Relaxed structures from a DFT study of Fe on Al's site at the intrinsic stacking fault on (111) in AlN (F-43m)

They can include metastable forms and reference structures, such as a clean host or a free molecule. Learned potentials proposed many of the starting structures, and made any amorphous part.

A guest at one site (Al131FeN132, net moment 5 μB), relaxed in r2SCAN:
264
Lattice="9.2705 -5.3523 0 0 10.7047 0 0 0 27.7095" pbc="T T T"
Al 7.725 -2.675 0.016
Al 0.001 0 0.017
Al 3.09 -0.005 0.003
Al 6.18 0 0.017
Al 9.269 0 0.016
Al 1.541 2.678 0.003
Al 4.639 2.678 0.003
Al 7.727 2.677 0.016
Al 3.09 5.351 0.017
Al 6.182 5.352 0.016
Al 1.546 8.027 0.016
Al 4.635 8.027 0.016
N 7.719 -2.675 1.912
N 3.09 -0.059 1.891
N 6.181 -0.001 1.913
N 9.266 0.005 1.912
N 1.494 2.705 1.891
N 4.687 2.705 1.891
N 7.732 2.677 1.912
N 3.09 5.353 1.913
N 6.185 5.357 1.912
N 1.543 8.022 1.912
N 4.638 8.022 1.912
N -0.001 10.704 1.913
Al 6.181 -3.569 2.541
Al 9.259 -3.572 2.542
Al 4.644 -0.901 2.542
Al 7.727 -0.893 2.54
Fe 3.09 1.784 2.541
Al 6.192 1.781 2.542
Al 1.542 4.472 2.542
Al 4.639 4.472 2.542
Al 7.724 4.459 2.54
Al 0 7.136 2.541
Al 3.09 7.137 2.54
Al 1.537 9.804 2.542
N 6.181 -3.569 4.437
N 9.269 -3.57 4.437
N 4.637 -0.893 4.437
N 7.727 -0.893 4.436
N 6.182 1.783 4.437
N 1.545 4.462 4.437
N 4.635 4.462 4.437
N 7.724 4.459 4.436
N 0 7.136 4.437
N 3.09 7.137 4.436
N 1.543 9.811 4.437
N 3.09 1.784 4.502
Al 3.09 -1.783 5.064
Al 6.183 -1.785 5.065
Al 1.536 0.887 5.073
Al 4.644 0.887 5.073
Al 7.728 0.89 5.065
Al 0.001 3.567 5.064
Al 3.09 3.578 5.073
Al 6.18 3.567 5.064
Al 9.269 3.567 5.065
Al 1.545 6.246 5.065
Al 4.635 6.246 5.065
Al 7.724 6.243 5.065
N 3.09 -1.783 6.959
N 6.182 -1.785 6.96
N 1.541 0.889 6.968
N 4.64 0.889 6.968
N 7.727 0.891 6.96
N 0.001 3.567 6.959
N 3.09 3.573 6.968
N 6.18 3.567 6.959
N 9.269 3.567 6.96
N 1.546 6.246 6.96
N 4.635 6.246 6.96
N 7.725 6.243 6.96
Al 4.636 -2.675 7.587
Al 7.727 -2.677 7.587
Al 3.09 0 7.589
Al 6.184 -0.002 7.591
Al 1.546 2.676 7.589
Al 4.635 2.676 7.589
Al 7.725 2.675 7.587
Al 0.001 5.352 7.587
Al 3.09 5.356 7.591
Al 6.179 5.352 7.587
Al 9.268 5.35 7.591
Al 1.545 8.03 7.587
N 4.636 -2.676 9.482
N 7.726 -2.677 9.482
N 3.09 0 9.484
N 6.182 -0.001 9.485
N 1.545 2.676 9.484
N 4.636 2.676 9.484
N 7.725 2.675 9.482
N 0.001 5.352 9.482
N 3.09 5.354 9.485
N 6.18 5.352 9.482
N 9.269 5.351 9.485
N 1.545 8.029 9.482
Al 6.181 -3.569 10.109
Al 1.545 -0.892 10.11
Al 4.636 -0.892 10.11
Al 7.727 -0.893 10.111
Al 0 1.783 10.11
Al 3.09 1.784 10.111
Al 6.18 1.783 10.11
Al 1.546 4.46 10.11
Al 4.635 4.46 10.11
Al 7.724 4.459 10.111
Al 0 7.136 10.109
Al 3.09 7.138 10.111
N 6.181 -3.569 12.004
N 1.545 -0.892 12.005
N 4.636 -0.892 12.005
N 7.726 -0.893 12.005
N 0 1.784 12.005
N 3.09 1.784 12.005
N 6.181 1.784 12.005
N 1.545 4.46 12.005
N 4.635 4.46 12.005
N 7.725 4.46 12.005
N 0 7.136 12.004
N 3.09 7.137 12.005
Al 7.725 -4.461 12.631
Al 3.09 -1.784 12.632
Al 6.181 -1.784 12.631
Al 1.545 0.892 12.632
Al 4.636 0.892 12.632
Al 7.726 0.892 12.631
Al 0 3.568 12.632
Al 3.09 3.568 12.632
Al 6.18 3.568 12.632
Al 1.545 6.244 12.631
Al 4.635 6.244 12.631
Al 0 8.92 12.631
N 7.726 -4.461 14.516
N 3.09 -1.784 14.516
N 6.181 -1.784 14.516
N 1.545 0.892 14.516
N 4.636 0.892 14.516
N 7.726 0.892 14.516
N 0 3.568 14.516
N 3.09 3.568 14.516
N 6.18 3.568 14.516
N 1.545 6.244 14.516
N 4.635 6.244 14.516
N 0 8.92 14.516
Al 6.181 -3.569 15.133
Al 1.545 -0.892 15.133
Al 4.636 -0.892 15.133
Al 7.726 -0.892 15.133
Al 0 1.784 15.133
Al 3.09 1.784 15.133
Al 6.181 1.784 15.133
Al 1.545 4.46 15.133
Al 4.635 4.46 15.133
Al 7.726 4.46 15.133
Al 0 7.136 15.133
Al 3.09 7.136 15.133
N 6.181 -3.569 17.018
N 1.545 -0.892 17.018
N 4.635 -0.892 17.018
N 7.726 -0.892 17.018
N 0 1.784 17.018
N 3.09 1.784 17.018
N 6.181 1.784 17.018
N 1.545 4.46 17.018
N 4.635 4.46 17.018
N 7.726 4.46 17.018
N 0 7.136 17.018
N 3.09 7.136 17.018
Al 7.726 -4.461 17.636
Al 3.09 -1.784 17.636
Al 6.181 -1.784 17.636
Al 1.545 0.892 17.636
Al 4.635 0.892 17.635
Al 7.726 0.892 17.636
Al 0 3.568 17.636
Al 3.09 3.568 17.636
Al 6.181 3.568 17.636
Al 1.545 6.244 17.636
Al 4.635 6.244 17.636
Al 0 8.92 17.636
N 7.726 -4.46 19.531
N 3.09 -1.785 19.531
N 6.18 -1.784 19.531
N 1.545 0.892 19.53
N 4.635 0.892 19.53
N 7.726 0.892 19.531
N 0 3.568 19.531
N 3.09 3.568 19.53
N 6.181 3.568 19.531
N 1.545 6.244 19.531
N 4.636 6.244 19.531
N 0 8.92 19.531
Al 4.635 -2.677 20.158
Al 7.725 -2.676 20.158
Al 0 0 20.158
Al 3.09 0 20.158
Al 6.18 0 20.158
Al 1.545 2.676 20.158
Al 4.635 2.676 20.158
Al 7.726 2.676 20.158
Al 0 5.352 20.158
Al 3.09 5.352 20.158
Al 6.181 5.352 20.158
Al 1.545 8.028 20.158
N 4.635 -2.677 22.053
N 7.725 -2.676 22.053
N 0.001 0 22.052
N 3.09 0 22.052
N 6.18 0 22.052
N 1.545 2.676 22.052
N 4.635 2.676 22.052
N 7.726 2.676 22.053
N 0 5.352 22.053
N 3.09 5.351 22.052
N 6.181 5.352 22.053
N 1.545 8.028 22.053
Al 6.181 -3.569 22.681
Al 1.545 -0.893 22.679
Al 4.635 -0.893 22.679
Al 7.725 -0.892 22.679
Al 0 1.784 22.679
Al 3.09 1.784 22.679
Al 6.181 1.784 22.679
Al 1.545 4.46 22.679
Al 4.636 4.46 22.679
Al 7.727 4.46 22.679
Al 0 7.136 22.681
Al 3.09 7.135 22.679
N 6.181 -3.569 24.576
N 1.546 -0.893 24.574
N 4.635 -0.893 24.574
N 7.724 -0.891 24.574
N 0 1.784 24.574
N 3.09 1.784 24.574
N 6.181 1.784 24.574
N 1.545 4.46 24.574
N 4.636 4.46 24.574
N 7.728 4.461 24.574
N 0 7.136 24.576
N 3.09 7.134 24.574
Al 7.726 -4.46 25.203
Al 6.18 -1.784 25.203
Al 9.268 -1.783 25.199
Al 1.545 0.891 25.2
Al 4.636 0.891 25.2
Al 7.725 0.892 25.203
Al 3.09 3.568 25.2
Al 6.183 3.569 25.199
Al 1.545 6.243 25.203
Al 4.636 6.243 25.203
Al 0.001 8.921 25.203
Al 3.09 8.918 25.199
N 7.727 -4.46 27.099
N 6.179 -1.784 27.099
N 9.266 -1.782 27.091
N 1.545 0.892 27.095
N 4.636 0.892 27.095
N 7.724 0.893 27.099
N 3.09 3.568 27.095
N 6.186 3.571 27.091
N 1.545 6.242 27.099
N 4.636 6.242 27.099
N 0.002 8.921 27.099
N 3.09 8.914 27.091

A guest at one site (Al131FeN132, net moment 5 μB), relaxed in r2SCAN:
264
Lattice="9.2705 -5.3523 0 0 10.7047 0 0 0 27.7095" pbc="T T T"
Al 4.636 -2.677 0.018
Al 7.726 -2.677 0.018
Al 0.001 -0.001 0.018
Al 3.091 0 0.018
Al 6.181 -0.001 0.018
Al 1.546 2.676 0.018
Al 4.636 2.676 0.018
Al 7.726 2.676 0.018
Al 0.001 5.352 0.018
Al 3.091 5.352 0.018
Al 6.181 5.352 0.018
Al 1.546 8.028 0.018
N 4.636 -2.677 1.913
N 7.726 -2.677 1.913
N 0.001 0 1.912
N 3.091 0 1.913
N 6.181 0 1.912
N 1.546 2.676 1.913
N 4.636 2.676 1.913
N 7.726 2.676 1.913
N 0.001 5.352 1.913
N 3.091 5.352 1.912
N 6.181 5.352 1.913
N 1.546 8.028 1.913
Al 6.181 -3.569 2.54
Al 1.546 -0.893 2.54
Al 4.636 -0.893 2.54
Al 7.726 -0.893 2.54
Al 0.001 1.784 2.54
Al 3.091 1.784 2.54
Al 6.181 1.784 2.54
Al 1.546 4.46 2.54
Al 4.636 4.46 2.54
Al 7.726 4.46 2.54
Al 0.001 7.136 2.54
Al 3.091 7.136 2.54
N 6.181 -3.569 4.434
N 1.546 -0.893 4.434
N 4.636 -0.893 4.434
N 7.726 -0.892 4.434
N 0.001 1.784 4.434
N 3.091 1.784 4.434
N 6.181 1.784 4.434
N 1.546 4.46 4.434
N 4.636 4.46 4.434
N 7.726 4.46 4.434
N 0.001 7.136 4.434
N 3.091 7.136 4.434
Al 7.726 -4.461 5.061
Al 3.091 -1.785 5.061
Al 6.181 -1.785 5.061
Al 1.546 0.892 5.061
Al 4.636 0.892 5.061
Al 7.726 0.892 5.061
Al 0.001 3.568 5.061
Al 3.091 3.568 5.061
Al 6.181 3.568 5.061
Al 1.546 6.244 5.061
Al 4.636 6.244 5.061
Al 0.001 8.92 5.061
N 7.726 -4.46 6.955
N 3.091 -1.785 6.955
N 6.181 -1.785 6.955
N 1.546 0.892 6.955
N 4.636 0.892 6.955
N 7.726 0.892 6.955
N 0 3.568 6.956
N 3.091 3.568 6.955
N 6.181 3.568 6.955
N 1.546 6.243 6.955
N 4.636 6.243 6.955
N 0.001 8.92 6.955
Al 4.636 -2.677 7.583
Al 7.726 -2.676 7.583
Al 0.001 0 7.583
Al 3.091 -0.001 7.582
Al 6.181 0 7.583
Al 1.546 2.676 7.582
Al 4.636 2.676 7.582
Al 7.727 2.676 7.583
Al 0 5.352 7.583
Al 3.091 5.352 7.583
Al 6.182 5.352 7.583
Al 1.546 8.027 7.583
N 7.725 -2.676 9.477
N 0.001 0 9.477
N 3.091 -0.001 9.477
N 6.181 0 9.477
N 1.546 2.676 9.477
N 4.636 2.676 9.477
N 7.727 2.677 9.477
N -0.001 5.352 9.477
N 3.091 5.351 9.477
N 6.183 5.352 9.477
N 1.546 8.026 9.477
N 4.636 8.026 9.477
Al 6.181 -3.569 10.106
Al 4.636 -0.894 10.102
Al 7.725 -0.892 10.106
Al -0.001 1.785 10.102
Al 3.091 1.784 10.103
Al 6.183 1.785 10.102
Al 1.544 4.461 10.102
Al 4.638 4.461 10.102
Al 7.727 4.46 10.106
Al 0.001 7.136 10.106
Al 3.091 7.135 10.106
Al 1.546 9.81 10.102
N 6.181 -3.569 12
N 9.268 -3.566 11.995
N 4.635 -0.896 11.995
N 7.725 -0.892 12.002
N 3.091 1.784 12
N 6.184 1.786 11.995
N 1.542 4.461 11.995
N 4.64 4.461 11.995
N 7.727 4.461 12.002
N 0.001 7.136 12
N 3.091 7.134 12.002
N 1.546 9.808 11.995
Al 7.726 -4.46 12.629
Al 3.091 -1.785 12.627
Al 6.181 -1.785 12.629
Al 1.541 0.889 12.616
Al 4.641 0.889 12.616
Al 7.727 0.892 12.629
Al 0 3.568 12.627
Al 3.091 3.574 12.616
Al 6.182 3.568 12.627
Al 1.545 6.244 12.629
Al 4.637 6.244 12.629
Al 0.001 8.919 12.629
N 3.091 -1.785 14.514
N 6.185 -1.791 14.515
N 1.491 0.86 14.492
N 4.691 0.86 14.492
N 7.734 0.891 14.515
N 0 3.568 14.514
N 3.091 3.631 14.492
N 6.181 3.568 14.514
N 9.267 3.562 14.515
N 7.719 6.243 14.515
N 1.543 6.251 14.515
N 4.639 6.251 14.515
Al 6.181 -3.569 15.134
Al 9.259 -3.567 15.135
Al 4.64 -0.904 15.135
Al 7.725 -0.892 15.132
Fe 3.091 1.784 15.133
Al 6.193 1.785 15.135
Al 1.538 4.469 15.135
Al 4.644 4.469 15.135
Al 7.727 4.46 15.132
Al 0.001 7.136 15.134
Al 3.091 7.135 15.132
Al 1.542 9.801 15.135
N 6.181 -3.569 17.021
N 9.27 -3.569 17.021
N 4.637 -0.894 17.021
N 7.727 -0.893 17.019
N 6.183 1.783 17.021
N 1.546 4.462 17.021
N 4.636 4.462 17.021
N 7.725 4.459 17.019
N 0.001 7.136 17.021
N 3.091 7.137 17.019
N 1.544 9.811 17.021
N 3.091 1.784 17.081
Al 3.091 -1.784 17.639
Al 6.183 -1.786 17.639
Al 1.535 0.886 17.649
Al 4.646 0.886 17.649
Al 7.728 0.89 17.639
Al 0.001 3.567 17.639
Al 3.091 3.58 17.649
Al 6.181 3.567 17.639
Al 9.269 3.567 17.639
Al 1.546 6.246 17.639
Al 4.636 6.246 17.639
Al 7.724 6.243 17.639
N 3.091 -1.784 19.534
N 6.182 -1.785 19.534
N 1.542 0.889 19.542
N 4.64 0.889 19.542
N 7.727 0.891 19.534
N 0.001 3.567 19.534
N 3.091 3.573 19.542
N 6.18 3.567 19.534
N 1.546 6.245 19.534
N 4.636 6.245 19.534
N 7.725 6.243 19.534
N -0.001 8.92 19.534
Al 4.636 -2.675 20.162
Al 7.727 -2.678 20.162
Al 3.091 -0.001 20.164
Al 6.184 -0.002 20.166
Al 1.546 2.676 20.164
Al 4.636 2.676 20.164
Al 7.725 2.675 20.162
Al 0.002 5.352 20.162
Al 3.091 5.356 20.166
Al 6.18 5.352 20.162
Al 9.268 5.35 20.166
Al 1.545 8.029 20.162
N 4.636 -2.676 22.057
N 7.727 -2.677 22.057
N 3.091 -0.001 22.059
N 6.183 -0.001 22.06
N 1.546 2.676 22.059
N 4.636 2.676 22.059
N 7.726 2.675 22.057
N 0.001 5.352 22.057
N 3.091 5.354 22.059
N 6.18 5.352 22.057
N 1.546 8.029 22.057
N -0.001 10.703 22.06
Al 6.181 -3.569 22.684
Al 1.545 -0.892 22.685
Al 4.636 -0.892 22.685
Al 7.727 -0.893 22.685
Al 0.001 1.783 22.685
Al 3.091 1.784 22.685
Al 6.181 1.783 22.685
Al 1.546 4.46 22.685
Al 4.636 4.46 22.685
Al 7.725 4.459 22.685
Al 0.001 7.136 22.684
Al 3.091 7.137 22.685
N 6.181 -3.569 24.578
N 1.546 -0.893 24.579
N 4.636 -0.893 24.579
N 7.727 -0.893 24.579
N 0.001 1.784 24.579
N 3.091 1.784 24.58
N 6.181 1.784 24.579
N 1.546 4.46 24.579
N 4.636 4.46 24.579
N 7.726 4.46 24.579
N 0.001 7.136 24.578
N 3.091 7.137 24.579
Al 7.726 -4.461 25.206
Al 3.091 -1.784 25.207
Al 6.181 -1.785 25.206
Al 1.546 0.892 25.206
Al 4.636 0.892 25.206
Al 7.726 0.891 25.206
Al 0.001 3.568 25.207
Al 3.091 3.568 25.206
Al 6.181 3.568 25.207
Al 1.546 6.244 25.206
Al 4.636 6.244 25.206
Al 0 8.92 25.206
N 7.726 -4.461 27.1
N 3.091 -1.784 27.101
N 6.181 -1.785 27.1
N 1.546 0.892 27.101
N 4.636 0.892 27.101
N 7.726 0.892 27.1
N 0.001 3.568 27.101
N 3.091 3.568 27.101
N 6.181 3.568 27.101
N 1.546 6.244 27.1
N 4.636 6.244 27.1
N 0.001 8.92 27.1

A guest at one site (Al131FeN132, net moment 5 μB), relaxed in r2SCAN:
264
Lattice="9.2705 -5.3523 0 0 10.7047 0 0 0 27.7095" pbc="T T T"
Al 4.636 -2.676 0.017
Al 7.726 -2.676 0.017
Al 0.001 0 0.017
Al 3.091 0 0.017
Al 6.181 0 0.017
Al 1.546 2.676 0.017
Al 4.636 2.676 0.017
Al 7.726 2.676 0.017
Al 0 5.352 0.017
Al 3.091 5.352 0.017
Al 6.181 5.352 0.017
Al 1.546 8.028 0.017
N 4.636 -2.676 1.912
N 7.726 -2.676 1.912
N 0.001 0 1.912
N 3.091 0 1.912
N 6.181 0 1.912
N 1.546 2.676 1.912
N 4.636 2.676 1.912
N 7.726 2.676 1.912
N 0 5.352 1.912
N 3.091 5.352 1.912
N 6.181 5.352 1.912
N 1.546 8.028 1.912
Al 6.181 -3.568 2.539
Al 1.546 -0.892 2.539
Al 4.636 -0.892 2.539
Al 7.726 -0.892 2.539
Al 0 1.784 2.539
Al 3.091 1.784 2.539
Al 6.181 1.784 2.539
Al 1.546 4.46 2.539
Al 4.636 4.46 2.539
Al 7.726 4.46 2.539
Al 0 7.136 2.539
Al 3.091 7.136 2.539
N 6.181 -3.568 4.434
N 1.546 -0.892 4.433
N 4.635 -0.892 4.433
N 7.726 -0.892 4.434
N 0 1.784 4.433
N 3.091 1.784 4.433
N 6.181 1.784 4.434
N 1.546 4.46 4.433
N 4.636 4.46 4.434
N 7.726 4.46 4.433
N 0.001 7.136 4.434
N 3.091 7.136 4.434
Al 7.726 -4.46 5.06
Al 3.091 -1.784 5.06
Al 6.18 -1.784 5.06
Al 1.546 0.892 5.06
Al 4.636 0.892 5.06
Al 7.726 0.892 5.062
Al 0 3.568 5.06
Al 3.091 3.568 5.06
Al 6.182 3.569 5.061
Al 1.546 6.243 5.061
Al 4.636 6.244 5.062
Al 0.001 8.92 5.06
N 7.726 -4.46 6.955
N 3.09 -1.785 6.955
N 6.179 -1.783 6.955
N 1.546 0.892 6.955
N 4.636 0.892 6.955
N 7.726 0.892 6.957
N 0 3.568 6.955
N 3.091 3.568 6.955
N 6.183 3.569 6.955
N 1.546 6.242 6.955
N 4.636 6.244 6.957
N 0.001 8.92 6.955
Al 4.635 -2.676 7.584
Al 7.724 -2.675 7.58
Al 0 0 7.581
Al 3.091 0 7.581
Al 6.18 0.001 7.584
Al 1.546 2.677 7.581
Al 4.638 2.678 7.58
Al 7.727 2.676 7.584
Al 0 5.351 7.584
Al 3.091 5.351 7.584
Al 6.182 5.353 7.584
Al 1.546 8.026 7.58
N 4.634 -2.676 9.48
N 7.721 -2.673 9.472
N 0.001 0 9.476
N 3.091 0 9.476
N 6.179 0.001 9.48
N 1.546 2.676 9.476
N 4.641 2.679 9.472
N 7.728 2.677 9.48
N 0 5.35 9.48
N 3.091 5.35 9.48
N 6.183 5.353 9.48
N 1.546 8.022 9.472
Al 6.18 -3.567 10.107
Al 9.267 -3.566 10.094
Al 4.635 -0.892 10.108
Al 7.724 -0.892 10.107
Al 3.095 1.786 10.094
Al 6.182 1.785 10.107
Al 1.546 4.459 10.108
Al 4.638 4.46 10.107
Al 7.727 4.461 10.108
Al 0.001 7.135 10.107
Al 3.09 7.135 10.107
Al 1.546 9.808 10.094
N 9.218 -3.537 11.979
N 4.636 -0.892 12.004
N 7.721 -0.887 12.003
N 3.144 1.815 11.979
N 6.188 1.786 12.003
N 9.269 1.777 12.003
N 1.546 4.461 12.004
N 4.641 4.466 12.003
N 7.726 4.46 12.004
N 3.093 7.129 12.003
N 6.174 7.138 12.003
N 1.546 9.751 11.979
Al 6.181 -1.784 12.631
Al 9.267 -1.773 12.632
Fe 1.546 0.892 12.624
Al 4.648 0.89 12.632
Al 7.726 0.892 12.631
Al 3.095 3.579 12.632
Al 6.181 3.568 12.631
Al 9.264 3.559 12.632
Al 1.546 6.245 12.631
Al 4.636 6.244 12.631
Al 7.714 6.243 12.632
Al 3.098 8.911 12.632
N 7.724 -4.46 14.517
N 6.18 -1.784 14.517
N 4.638 0.893 14.517
N 7.726 0.892 14.517
N -0.001 3.569 14.517
N 3.092 3.569 14.517
N 6.182 3.569 14.517
N 1.546 6.244 14.517
N 4.636 6.244 14.517
N 0 8.919 14.517
N 3.091 8.919 14.517
N 1.546 0.892 14.575
Al 6.179 -3.567 15.136
Al 9.261 -3.562 15.143
Al 4.635 -0.892 15.136
Al 7.724 -0.891 15.136
Al 3.101 1.79 15.143
Al 6.183 1.785 15.136
Al 1.546 4.459 15.135
Al 4.638 4.461 15.136
Al 7.727 4.461 15.135
Al 0 7.134 15.136
Al 3.091 7.134 15.136
Al 1.546 9.801 15.143
N 6.18 -3.568 17.021
N 9.267 -3.566 17.027
N 4.635 -0.892 17.021
N 7.725 -0.892 17.021
N 3.095 1.787 17.027
N 6.182 1.784 17.021
N 1.546 4.46 17.021
N 4.637 4.461 17.021
N 7.726 4.46 17.021
N 0 7.136 17.021
N 3.091 7.135 17.021
N 1.546 9.807 17.027
Al 3.092 -1.786 17.641
Al 6.181 -1.784 17.639
Al 1.546 0.892 17.634
Al 4.638 0.892 17.641
Al 7.726 0.892 17.639
Al 0 3.57 17.641
Al 3.092 3.57 17.641
Al 6.181 3.568 17.639
Al 1.546 6.244 17.639
Al 4.636 6.244 17.639
Al 7.724 6.244 17.641
Al -0.001 8.919 17.641
N 7.725 -4.461 19.536
N 3.091 -1.785 19.536
N 6.181 -1.784 19.534
N 1.546 0.892 19.532
N 4.637 0.892 19.536
N 7.726 0.892 19.534
N 0 3.569 19.536
N 3.091 3.569 19.536
N 6.181 3.568 19.534
N 1.546 6.245 19.534
N 4.636 6.244 19.534
N 0 8.92 19.536
Al 4.636 -2.676 20.162
Al 7.726 -2.676 20.162
Al 0.001 0 20.161
Al 3.09 0 20.161
Al 6.181 0 20.162
Al 1.546 2.676 20.161
Al 4.636 2.676 20.162
Al 7.725 2.676 20.162
Al 0.001 5.353 20.162
Al 3.091 5.353 20.162
Al 6.18 5.352 20.162
Al 1.546 8.029 20.162
N 4.636 -2.676 22.057
N 7.726 -2.676 22.057
N 0.001 0 22.056
N 3.091 0 22.056
N 6.181 0 22.057
N 1.546 2.676 22.056
N 4.636 2.676 22.057
N 7.726 2.676 22.057
N 0.001 5.353 22.057
N 3.091 5.353 22.057
N 6.181 5.352 22.057
N 1.546 8.028 22.057
Al 6.181 -3.568 22.684
Al 1.546 -0.892 22.683
Al 4.636 -0.892 22.683
Al 7.726 -0.892 22.684
Al 0.001 1.784 22.683
Al 3.091 1.784 22.683
Al 6.181 1.784 22.684
Al 1.546 4.46 22.683
Al 4.636 4.46 22.684
Al 7.726 4.46 22.683
Al 0 7.137 22.684
Al 3.091 7.137 22.684
N 6.181 -3.568 24.578
N 1.546 -0.892 24.578
N 4.636 -0.892 24.578
N 7.726 -0.892 24.578
N 0 1.784 24.578
N 3.091 1.784 24.578
N 6.181 1.784 24.578
N 1.546 4.46 24.578
N 4.636 4.46 24.578
N 7.726 4.46 24.578
N 0.001 7.136 24.578
N 3.091 7.136 24.578
Al 7.726 -4.46 25.205
Al 3.091 -1.784 25.205
Al 6.181 -1.784 25.205
Al 1.546 0.892 25.205
Al 4.636 0.892 25.205
Al 7.726 0.892 25.205
Al 0 3.568 25.205
Al 3.091 3.568 25.205
Al 6.181 3.568 25.205
Al 1.546 6.244 25.205
Al 4.636 6.244 25.205
Al 0.001 8.921 25.205
N 7.726 -4.46 27.1
N 3.091 -1.784 27.1
N 6.181 -1.784 27.1
N 1.546 0.892 27.099
N 4.636 0.892 27.1
N 7.726 0.892 27.1
N 0 3.568 27.1
N 3.091 3.568 27.1
N 6.181 3.568 27.1
N 1.546 6.244 27.1
N 4.636 6.244 27.1
N 0.001 8.92 27.1
